Relaxed structures from a DFT study of the reaction Ti* + 2 BF3(g) → [2 B in Ti's place, with 2 F adsorbed]* + TiF4(g) at a top Ti atom (originally bonded to 5 O) on bare rutile TiO2(110)

They can include metastable forms and reference structures, such as a clean host or a free molecule. Learned potentials proposed many of the starting structures, and made any amorphous part.

A slab (B2F2H12O78Ti35), relaxed in r2SCAN+rVV10 with the first 54 atoms held:
129
Lattice="10.9719 0 0 3.3121 10.4601 0 0 0 30" pbc="T T F"
H 0.693 0.504 6
H 3.074 2.247 6
H 5.455 3.991 6
H 7.835 5.734 6
H 10.216 7.477 6
H 12.597 9.221 6
H 6.201 1.511 6.433
O 2.484 1.582 6.391
O 4.865 3.325 6.391
H 8.581 3.255 6.433
H 10.962 4.998 6.433
O 7.245 5.068 6.391
H 2.371 6.741 6.433
O 9.626 6.812 6.391
H 4.751 8.485 6.433
O 12.007 8.555 6.391
H 7.132 10.228 6.433
O 3.415 10.299 6.391
O 6.676 0.872 7.001
O 9.057 2.615 7.001
O 11.438 4.358 7.001
O 2.846 6.102 7.001
O 5.227 7.845 7.001
O 7.608 9.588 7.001
Ti 0 0 8.27
Ti 5.486 0 8.27
O 9.032 0.152 8.27
O 4.321 1.591 8.27
Ti 2.381 1.743 8.27
Ti 7.867 1.743 8.27
O 11.413 1.895 8.27
O 6.701 3.335 8.27
Ti 4.761 3.487 8.27
Ti 10.247 3.487 8.27
O 2.821 3.639 8.27
O 9.082 5.078 8.27
Ti 1.656 5.23 8.27
Ti 7.142 5.23 8.27
O 5.202 5.382 8.27
O 11.463 6.821 8.27
Ti 4.037 6.973 8.27
Ti 9.523 6.973 8.27
O 7.583 7.125 8.27
O 2.871 8.565 8.27
Ti 6.417 8.717 8.27
Ti 11.903 8.717 8.27
O 9.963 8.869 8.27
O 5.252 10.308 8.27
O 6.676 0.872 9.538
O 9.057 2.615 9.538
O 11.438 4.358 9.538
O 2.846 6.102 9.538
O 5.227 7.845 9.538
O 7.608 9.588 9.538
O 2.402 1.759 10.333
O 4.762 3.465 10.317
O 7.142 5.206 10.289
O 9.539 6.966 10.292
O 11.927 8.716 10.303
O 3.343 10.454 10.308
Ti 8.313 6.05 11.422
O 8.645 0.705 11.532
Ti 1.251 0.896 11.459
Ti 5.896 4.329 11.546
O 9.487 4.512 11.532
O 4.783 5.931 11.547
O 11.879 6.268 11.529
O 7.181 7.664 11.512
Ti 10.715 7.83 11.458
O 9.59 9.415 11.528
Ti 13.121 9.593 11.457
O 4.739 1.012 11.558
O 11.034 2.453 11.55
Ti 3.646 2.634 11.602
Ti 9.056 2.596 11.571
O 7.148 2.777 11.553
O 2.421 4.194 11.606
Ti 2.842 6.106 11.622
O 3.289 8.02 11.553
Ti 7.635 9.542 11.635
O 5.671 9.737 11.559
Ti 6.672 0.871 11.677
Ti 11.448 4.343 11.695
Ti 5.241 7.844 11.677
O 4.805 3.468 12.837
O 7.143 5.268 12.817
O 9.535 6.972 12.832
O 11.923 8.707 12.85
O 10.949 0.054 12.858
O 2.429 1.629 12.931
O 6.694 0.861 13.507
O 9.107 2.604 13.506
O 11.371 4.414 13.526
O 2.803 6.197 13.522
O 5.244 7.817 13.521
O 7.663 9.51 13.485
B 2.866 1.014 14.096
O 2.086 0.003 14.649
Ti 10.974 0.032 14.634
O 4.074 1.439 14.638
Ti 7.039 5.223 14.618
Ti 9.52 6.999 14.618
Ti 11.926 8.711 14.635
O 6.721 3.403 14.804
Ti 10.021 3.538 14.844
O 2.925 3.82 14.777
O 9.061 0.136 14.934
Ti 1.775 5.265 14.882
O 10.018 8.857 14.945
Ti 7.791 1.756 14.989
Ti 4.634 3.375 14.958
O 9.056 5.152 14.996
O 5.22 5.382 14.953
O 11.415 6.863 14.997
Ti 4.072 6.996 15.005
O 7.62 7.099 14.962
O 2.894 8.688 14.951
Ti 6.455 8.689 14.987
Ti 8.783 10.421 14.975
O 11.319 1.847 15.288
O 6.558 0.953 16.04
O 8.961 2.686 16.035
O 2.818 6.174 16.044
O 11.595 4.003 16.065
O 5.2 7.956 16.064
O 7.616 9.58 16.06
B 1.014 2.687 16.157
F 4.764 3.21 16.701
F 1.884 2.234 17.03

A slab (B2F2H12O78Ti35), relaxed in r2SCAN+rVV10 with the first 54 atoms held:
129
Lattice="10.9719 0 0 3.3121 10.4601 0 0 0 30" pbc="T T F"
H 0.693 0.504 6
H 3.074 2.247 6
H 5.455 3.991 6
H 7.835 5.734 6
H 10.216 7.477 6
H 12.597 9.221 6
H 6.201 1.511 6.433
O 2.484 1.582 6.391
O 4.865 3.325 6.391
H 8.581 3.255 6.433
H 10.962 4.998 6.433
O 7.245 5.068 6.391
H 2.371 6.741 6.433
O 9.626 6.812 6.391
H 4.751 8.485 6.433
O 12.007 8.555 6.391
H 7.132 10.228 6.433
O 3.415 10.299 6.391
O 6.676 0.872 7.001
O 9.057 2.615 7.001
O 11.438 4.358 7.001
O 2.846 6.102 7.001
O 5.227 7.845 7.001
O 7.608 9.588 7.001
Ti 0 0 8.27
Ti 5.486 0 8.27
O 9.032 0.152 8.27
O 4.321 1.591 8.27
Ti 2.381 1.743 8.27
Ti 7.867 1.743 8.27
O 11.413 1.895 8.27
O 6.701 3.335 8.27
Ti 4.761 3.487 8.27
Ti 10.247 3.487 8.27
O 2.821 3.639 8.27
O 9.082 5.078 8.27
Ti 1.656 5.23 8.27
Ti 7.142 5.23 8.27
O 5.202 5.382 8.27
O 11.463 6.821 8.27
Ti 4.037 6.973 8.27
Ti 9.523 6.973 8.27
O 7.583 7.125 8.27
O 2.871 8.565 8.27
Ti 6.417 8.717 8.27
Ti 11.903 8.717 8.27
O 9.963 8.869 8.27
O 5.252 10.308 8.27
O 6.676 0.872 9.538
O 9.057 2.615 9.538
O 11.438 4.358 9.538
O 2.846 6.102 9.538
O 5.227 7.845 9.538
O 7.608 9.588 9.538
O 0.011 0.01 10.299
O 2.386 1.791 10.313
O 4.756 3.481 10.31
O 7.131 5.243 10.289
O 9.52 6.994 10.292
O 11.9 8.743 10.304
Ti 8.326 6.037 11.437
O 8.636 0.717 11.55
Ti 1.277 0.891 11.458
O 4.768 1.043 11.479
O 7.145 2.785 11.55
Ti 5.909 4.298 11.53
O 9.478 4.519 11.513
O 11.874 6.281 11.51
Ti 10.735 7.808 11.464
O 3.281 8.026 11.546
Ti 7.612 9.59 11.519
Ti 13.14 9.584 11.454
O 5.631 9.721 11.46
O 11.031 2.466 11.575
Ti 3.627 2.633 11.624
Ti 9.066 2.573 11.573
O 2.407 4.196 11.625
O 4.775 5.943 11.557
Ti 2.865 6.103 11.627
O 7.207 7.726 11.6
O 9.519 9.412 11.615
Ti 6.67 0.866 11.715
Ti 11.44 4.347 11.689
Ti 5.253 7.835 11.709
O 10.966 0.058 12.849
O 4.801 3.469 12.83
O 7.139 5.266 12.809
O 9.559 6.942 12.824
O 11.92 8.723 12.839
O 2.544 1.485 12.864
O 6.673 0.888 13.534
O 9.082 2.634 13.516
O 11.336 4.461 13.522
O 2.787 6.219 13.521
O 5.215 7.848 13.533
O 7.317 9.938 13.489
B 3.127 0.671 13.932
Ti 0.106 0.019 14.625
Ti 7.013 5.222 14.614
Ti 9.529 7.005 14.611
Ti 11.91 8.779 14.627
O 4.109 1.463 14.701
O 2.903 3.839 14.733
O 5.36 10.433 14.695
O 6.696 3.41 14.813
Ti 10.012 3.568 14.845
O 9.041 0.155 14.936
Ti 1.755 5.268 14.875
O 5.213 5.422 14.936
O 7.606 7.157 14.863
O 2.877 8.699 14.949
O 9.958 8.89 14.852
Ti 5.485 0.025 15.05
Ti 7.821 1.768 15.009
Ti 4.598 3.332 14.959
O 9.026 5.178 15.03
O 11.4 6.911 15.022
Ti 4.037 6.99 15.016
Ti 6.409 8.677 15.047
O 11.291 1.874 15.235
O 11.598 4.005 16.049
O 2.796 6.171 16.05
O 6.58 0.972 16.097
B 1.021 2.681 16.1
O 8.956 2.718 16.051
O 5.171 7.949 16.106
O 7.625 9.562 16.071
F 4.731 3.299 16.711
F 1.894 2.212 16.96

A slab (B2F2H12O78Ti35), relaxed in r2SCAN+rVV10 with the first 54 atoms held:
129
Lattice="10.9719 0 0 3.3121 10.4601 0 0 0 30" pbc="T T F"
H 0.693 0.504 6
H 3.074 2.247 6
H 5.455 3.991 6
H 7.835 5.734 6
H 10.216 7.477 6
H 12.597 9.221 6
H 6.201 1.511 6.433
O 2.484 1.582 6.391
O 4.865 3.325 6.391
H 8.581 3.255 6.433
H 10.962 4.998 6.433
O 7.245 5.068 6.391
H 2.371 6.741 6.433
O 9.626 6.812 6.391
H 4.751 8.485 6.433
O 12.007 8.555 6.391
H 7.132 10.228 6.433
O 3.415 10.299 6.391
O 6.676 0.872 7.001
O 9.057 2.615 7.001
O 11.438 4.358 7.001
O 2.846 6.102 7.001
O 5.227 7.845 7.001
O 7.608 9.588 7.001
Ti 0 0 8.27
Ti 5.486 0 8.27
O 9.032 0.152 8.27
O 4.321 1.591 8.27
Ti 2.381 1.743 8.27
Ti 7.867 1.743 8.27
O 11.413 1.895 8.27
O 6.701 3.335 8.27
Ti 4.761 3.487 8.27
Ti 10.247 3.487 8.27
O 2.821 3.639 8.27
O 9.082 5.078 8.27
Ti 1.656 5.23 8.27
Ti 7.142 5.23 8.27
O 5.202 5.382 8.27
O 11.463 6.821 8.27
Ti 4.037 6.973 8.27
Ti 9.523 6.973 8.27
O 7.583 7.125 8.27
O 2.871 8.565 8.27
Ti 6.417 8.717 8.27
Ti 11.903 8.717 8.27
O 9.963 8.869 8.27
O 5.252 10.308 8.27
O 6.676 0.872 9.538
O 9.057 2.615 9.538
O 11.438 4.358 9.538
O 2.846 6.102 9.538
O 5.227 7.845 9.538
O 7.608 9.588 9.538
O 0.023 0 10.317
O 2.408 1.711 10.317
O 4.786 3.485 10.298
O 7.157 5.213 10.312
O 9.529 6.952 10.295
O 11.935 8.709 10.294
Ti 3.609 2.662 11.429
Ti 10.679 7.828 11.41
O 8.647 0.686 11.546
Ti 1.217 0.899 11.503
O 11.018 2.438 11.54
O 2.426 4.189 11.527
O 9.498 4.507 11.544
O 4.812 5.942 11.545
O 11.891 6.273 11.537
O 7.183 7.676 11.539
O 3.3 8.004 11.546
O 9.573 9.414 11.521
Ti 13.109 9.582 11.457
Ti 6.681 0.858 11.622
O 4.744 1.024 11.582
O 7.115 2.746 11.566
Ti 6.036 4.377 11.58
Ti 11.414 4.4 11.628
Ti 8.272 6.064 11.571
Ti 5.229 7.834 11.566
O 5.677 9.751 11.567
Ti 9.08 2.598 11.675
Ti 2.864 6.083 11.675
Ti 7.606 9.595 11.699
O 4.765 3.453 12.809
O 9.555 6.982 12.826
O 11.916 8.722 12.847
O 2.312 1.816 12.919
O 7.158 5.224 12.85
O 3.376 10.402 12.866
O 6.728 0.785 13.529
O 9.084 2.579 13.511
O 11.43 4.391 13.478
O 2.874 6.081 13.514
O 5.244 7.838 13.509
O 7.648 9.538 13.535
B 1.871 2.405 14.091
O 2.655 3.428 14.645
Ti 4.674 3.397 14.599
Ti 9.563 6.938 14.616
Ti 11.913 8.721 14.625
Ti 3.37 10.426 14.647
O 0.678 1.959 14.659
Ti 6.421 8.457 14.826
Ti 5.565 0.094 14.919
O 6.699 3.285 14.868
O 9.12 5.097 14.889
O 5.218 5.253 14.907
O 11.494 6.853 14.931
O 2.895 8.571 14.942
O 9.188 0.115 14.951
O 4.563 1.661 14.985
Ti 7.928 1.736 14.995
Ti 10.262 3.503 14.964
Ti 12.602 5.216 14.975
Ti 4.031 6.881 14.999
O 7.693 7.095 14.95
O 10.016 8.794 15.001
Ti 7.125 5.09 15.089
O 5.199 10.194 15.31
O 5.308 7.677 16.024
O 6.795 0.782 16.054
O 9.156 2.563 16.05
O 11.456 4.337 16.05
O 2.889 5.956 16.058
O 7.338 9.799 16.082
B 2.885 0.098 16.19
F 7.189 5.145 16.842
F 2.704 1.037 17.094

A slab (B2F2H12O78Ti35), relaxed in r2SCAN+rVV10 with the first 54 atoms held:
129
Lattice="10.9719 0 0 3.3121 10.4601 0 0 0 30" pbc="T T F"
H 0.693 0.504 6
H 3.074 2.247 6
H 5.455 3.991 6
H 7.835 5.734 6
H 10.216 7.477 6
H 12.597 9.221 6
H 6.201 1.511 6.433
O 2.484 1.582 6.391
O 4.865 3.325 6.391
H 8.581 3.255 6.433
H 10.962 4.998 6.433
O 7.245 5.068 6.391
H 2.371 6.741 6.433
O 9.626 6.812 6.391
H 4.751 8.485 6.433
O 12.007 8.555 6.391
H 7.132 10.228 6.433
O 3.415 10.299 6.391
O 6.676 0.872 7.001
O 9.057 2.615 7.001
O 11.438 4.358 7.001
O 2.846 6.102 7.001
O 5.227 7.845 7.001
O 7.608 9.588 7.001
Ti 0 0 8.27
Ti 5.486 0 8.27
O 9.032 0.152 8.27
O 4.321 1.591 8.27
Ti 2.381 1.743 8.27
Ti 7.867 1.743 8.27
O 11.413 1.895 8.27
O 6.701 3.335 8.27
Ti 4.761 3.487 8.27
Ti 10.247 3.487 8.27
O 2.821 3.639 8.27
O 9.082 5.078 8.27
Ti 1.656 5.23 8.27
Ti 7.142 5.23 8.27
O 5.202 5.382 8.27
O 11.463 6.821 8.27
Ti 4.037 6.973 8.27
Ti 9.523 6.973 8.27
O 7.583 7.125 8.27
O 2.871 8.565 8.27
Ti 6.417 8.717 8.27
Ti 11.903 8.717 8.27
O 9.963 8.869 8.27
O 5.252 10.308 8.27
O 6.676 0.872 9.538
O 9.057 2.615 9.538
O 11.438 4.358 9.538
O 2.846 6.102 9.538
O 5.227 7.845 9.538
O 7.608 9.588 9.538
O 0.013 0.008 10.297
O 2.367 1.783 10.309
O 4.763 3.484 10.286
O 7.156 5.264 10.293
O 9.525 6.985 10.316
O 11.886 8.73 10.298
Ti 5.973 4.391 11.397
Ti 13.085 9.561 11.399
O 8.632 0.723 11.547
Ti 1.229 0.873 11.498
O 4.768 1.059 11.462
Ti 3.602 2.583 11.506
O 7.133 2.79 11.535
O 9.486 4.51 11.541
O 4.785 5.94 11.546
O 11.888 6.269 11.534
O 3.277 8.015 11.546
Ti 7.608 9.572 11.518
O 5.63 9.728 11.462
O 11.027 2.457 11.576
Ti 9.044 2.593 11.564
O 2.416 4.188 11.602
Ti 2.848 6.099 11.628
Ti 8.422 6.102 11.585
O 7.197 7.73 11.615
Ti 10.677 7.776 11.584
O 9.517 9.427 11.624
Ti 6.676 0.872 11.71
Ti 11.458 4.335 11.695
Ti 5.227 7.849 11.703
O 4.767 3.483 12.808
O 7.122 5.219 12.813
O 9.55 6.953 12.847
O 11.942 8.729 12.827
O 10.969 0.064 12.85
O 2.554 1.505 12.858
O 6.673 0.925 13.534
O 9.054 2.63 13.521
O 11.392 4.414 13.534
O 2.815 6.167 13.532
O 5.2 7.861 13.526
O 7.325 9.962 13.476
B 3.136 0.687 13.924
Ti 0.106 0.025 14.623
Ti 4.679 3.352 14.601
Ti 7.038 5.257 14.607
Ti 11.928 8.751 14.613
O 4.137 1.49 14.696
O 5.375 10.45 14.69
Ti 10.016 3.576 14.819
O 7.554 7.133 14.811
O 10.002 8.923 14.81
O 9.053 0.157 14.945
O 6.624 3.407 14.937
O 2.993 3.855 14.934
Ti 1.785 5.246 14.907
O 5.211 5.412 14.925
O 2.893 8.703 14.933
Ti 5.508 0.024 15.033
Ti 7.852 1.746 15.025
O 9.019 5.156 14.964
O 11.438 6.907 14.983
Ti 4.043 6.992 15.019
Ti 6.404 8.686 15.024
Ti 9.525 7.056 15.095
O 11.293 1.873 15.248
O 8.964 2.726 16.046
O 7.648 9.545 16.039
O 6.588 0.955 16.105
B 0.999 2.683 16.127
O 11.59 4.009 16.059
O 2.793 6.213 16.065
O 5.184 7.954 16.1
F 9.426 7.12 16.846
F 1.848 2.213 17.015

A slab (B2F2H12O78Ti35), relaxed in r2SCAN+rVV10 with the first 54 atoms held:
129
Lattice="10.9719 0 0 3.3121 10.4601 0 0 0 30" pbc="T T F"
H 0.693 0.504 6
H 3.074 2.247 6
H 5.455 3.991 6
H 7.835 5.734 6
H 10.216 7.477 6
H 12.597 9.221 6
H 6.201 1.511 6.433
O 2.484 1.582 6.391
O 4.865 3.325 6.391
H 8.581 3.255 6.433
H 10.962 4.998 6.433
O 7.245 5.068 6.391
H 2.371 6.741 6.433
O 9.626 6.812 6.391
H 4.751 8.485 6.433
O 12.007 8.555 6.391
H 7.132 10.228 6.433
O 3.415 10.299 6.391
O 6.676 0.872 7.001
O 9.057 2.615 7.001
O 11.438 4.358 7.001
O 2.846 6.102 7.001
O 5.227 7.845 7.001
O 7.608 9.588 7.001
Ti 0 0 8.27
Ti 5.486 0 8.27
O 9.032 0.152 8.27
O 4.321 1.591 8.27
Ti 2.381 1.743 8.27
Ti 7.867 1.743 8.27
O 11.413 1.895 8.27
O 6.701 3.335 8.27
Ti 4.761 3.487 8.27
Ti 10.247 3.487 8.27
O 2.821 3.639 8.27
O 9.082 5.078 8.27
Ti 1.656 5.23 8.27
Ti 7.142 5.23 8.27
O 5.202 5.382 8.27
O 11.463 6.821 8.27
Ti 4.037 6.973 8.27
Ti 9.523 6.973 8.27
O 7.583 7.125 8.27
O 2.871 8.565 8.27
Ti 6.417 8.717 8.27
Ti 11.903 8.717 8.27
O 9.963 8.869 8.27
O 5.252 10.308 8.27
O 6.676 0.872 9.538
O 9.057 2.615 9.538
O 11.438 4.358 9.538
O 2.846 6.102 9.538
O 5.227 7.845 9.538
O 7.608 9.588 9.538
O 0.026 0.018 10.309
O 2.362 1.784 10.317
O 4.753 3.48 10.309
O 7.113 5.247 10.299
O 9.517 6.998 10.286
O 11.912 8.761 10.297
Ti 8.297 6.096 11.415
Ti 10.752 7.889 11.415
Ti 1.19 0.913 11.549
O 4.776 1.041 11.466
O 9.458 4.525 11.49
O 11.886 6.304 11.49
Ti 7.588 9.634 11.502
O 5.649 9.716 11.468
O 8.634 0.734 11.553
O 11.021 2.483 11.605
Ti 3.549 2.646 11.552
Ti 9.039 2.636 11.573
O 7.12 2.788 11.556
O 2.39 4.196 11.606
Ti 5.86 4.318 11.556
O 4.776 5.944 11.553
Ti 2.849 6.139 11.573
O 7.207 7.721 11.603
O 3.278 8.009 11.555
O 9.52 9.414 11.604
Ti 13.177 9.681 11.557
Ti 6.669 0.878 11.699
Ti 11.415 4.404 11.684
Ti 5.238 7.864 11.698
O 7.135 5.245 12.828
O 9.554 6.943 12.824
O 11.905 8.737 12.828
O 0.015 0.039 12.852
O 2.584 1.48 12.852
O 4.733 3.494 12.852
O 6.688 0.884 13.536
O 9.03 2.689 13.521
O 11.297 4.562 13.483
O 2.795 6.159 13.52
O 5.223 7.846 13.536
O 7.355 9.946 13.494
B 3.174 0.675 13.908
Ti 6.999 5.231 14.609
Ti 9.49 7.031 14.583
Ti 11.96 8.861 14.609
O 4.15 1.484 14.69
O 5.419 10.448 14.69
O 11.552 2.076 14.848
O 2.619 3.571 14.848
O 7.582 7.149 14.84
O 9.953 8.886 14.84
Ti 0.201 0.106 14.912
O 9.056 0.192 14.893
Ti 4.616 3.338 14.914
O 6.619 3.384 14.854
Ti 9.995 3.585 14.865
O 5.168 5.38 14.893
Ti 12.625 5.509 14.865
O 2.862 8.667 14.853
Ti 5.519 0.007 15.045
Ti 7.826 1.762 14.986
Ti 4.044 7.029 14.986
Ti 6.414 8.697 15.045
O 8.997 5.188 15.053
O 11.396 6.944 15.052
B 1.392 3.106 15.264
O 11.635 4.1 15.932
O 9.02 2.663 16.043
O 2.824 6.161 16.043
O 6.61 0.958 16.094
O 5.177 7.943 16.094
O 7.638 9.56 16.069
F 0.208 0.087 16.669
F 4.626 3.325 16.67

A slab (B2F2H12O78Ti35), relaxed in r2SCAN+rVV10 with the first 54 atoms held:
129
Lattice="10.9719 0 0 3.3121 10.4601 0 0 0 30" pbc="T T F"
H 0.693 0.504 6
H 3.074 2.247 6
H 5.455 3.991 6
H 7.835 5.734 6
H 10.216 7.477 6
H 12.597 9.221 6
H 6.201 1.511 6.433
O 2.484 1.582 6.391
O 4.865 3.325 6.391
H 8.581 3.255 6.433
H 10.962 4.998 6.433
O 7.245 5.068 6.391
H 2.371 6.741 6.433
O 9.626 6.812 6.391
H 4.751 8.485 6.433
O 12.007 8.555 6.391
H 7.132 10.228 6.433
O 3.415 10.299 6.391
O 6.676 0.872 7.001
O 9.057 2.615 7.001
O 11.438 4.358 7.001
O 2.846 6.102 7.001
O 5.227 7.845 7.001
O 7.608 9.588 7.001
Ti 0 0 8.27
Ti 5.486 0 8.27
O 9.032 0.152 8.27
O 4.321 1.591 8.27
Ti 2.381 1.743 8.27
Ti 7.867 1.743 8.27
O 11.413 1.895 8.27
O 6.701 3.335 8.27
Ti 4.761 3.487 8.27
Ti 10.247 3.487 8.27
O 2.821 3.639 8.27
O 9.082 5.078 8.27
Ti 1.656 5.23 8.27
Ti 7.142 5.23 8.27
O 5.202 5.382 8.27
O 11.463 6.821 8.27
Ti 4.037 6.973 8.27
Ti 9.523 6.973 8.27
O 7.583 7.125 8.27
O 2.871 8.565 8.27
Ti 6.417 8.717 8.27
Ti 11.903 8.717 8.27
O 9.963 8.869 8.27
O 5.252 10.308 8.27
O 6.676 0.872 9.538
O 9.057 2.615 9.538
O 11.438 4.358 9.538
O 2.846 6.102 9.538
O 5.227 7.845 9.538
O 7.608 9.588 9.538
O 0.028 0.016 10.32
O 2.372 1.742 10.329
O 4.77 3.466 10.295
O 7.164 5.209 10.295
O 9.548 6.954 10.288
O 11.948 8.716 10.29
Ti 10.746 7.899 11.425
O 4.745 1.011 11.542
Ti 3.518 2.648 11.461
Ti 5.913 4.408 11.465
O 4.807 5.939 11.515
Ti 8.324 6.149 11.467
O 7.185 7.658 11.485
Ti 5.203 7.902 11.548
O 3.3 7.998 11.549
O 9.57 9.417 11.489
O 5.689 9.734 11.53
O 8.63 0.72 11.551
Ti 1.127 0.9 11.597
Ti 6.666 0.91 11.624
O 11.02 2.461 11.618
O 7.102 2.763 11.55
O 2.411 4.187 11.563
O 9.508 4.517 11.566
Ti 2.831 6.134 11.648
O 11.889 6.263 11.559
Ti 7.634 9.602 11.555
Ti 13.118 9.69 11.553
Ti 9.025 2.667 11.709
Ti 11.423 4.387 11.721
O 4.748 3.521 12.817
O 7.151 5.221 12.826
O 9.531 6.975 12.825
O 11.87 8.744 12.806
O 3.328 10.448 12.847
O 2.486 1.682 12.915
O 6.677 0.831 13.514
O 8.969 2.658 13.547
O 2.867 6.109 13.514
O 5.299 7.828 13.481
O 7.662 9.486 13.457
O 11.447 4.398 13.577
B 2.933 1.064 14.081
O 2.192 0.016 14.58
O 4.148 1.476 14.628
Ti 4.672 3.47 14.621
Ti 7.126 5.187 14.634
Ti 9.567 6.958 14.628
Ti 6.464 8.636 14.65
Ti 11.97 8.747 14.618
O 2.812 8.544 14.735
Ti 5.625 0.018 14.89
Ti 0.116 0.103 14.926
O 11.202 1.856 14.914
O 5.24 5.42 14.928
Ti 3.929 6.919 14.905
O 9.037 0.119 15.009
Ti 7.912 1.78 15.032
O 6.633 3.396 14.974
Ti 10.279 3.464 15.046
O 9.03 5.16 14.983
O 11.424 6.89 14.964
O 7.577 7.128 14.955
O 9.949 8.847 14.961
O 3.006 3.834 15.06
Ti 1.667 5.154 15.051
O 6.567 0.943 16.048
O 5.128 8.144 16.047
F 7.583 9.603 16.02
O 8.985 2.679 16.116
O 11.444 4.356 16.124
O 2.829 6.239 16.082
O 3.859 10.069 16.661
B 4.586 8.997 17.017
F 4.814 8.697 18.283
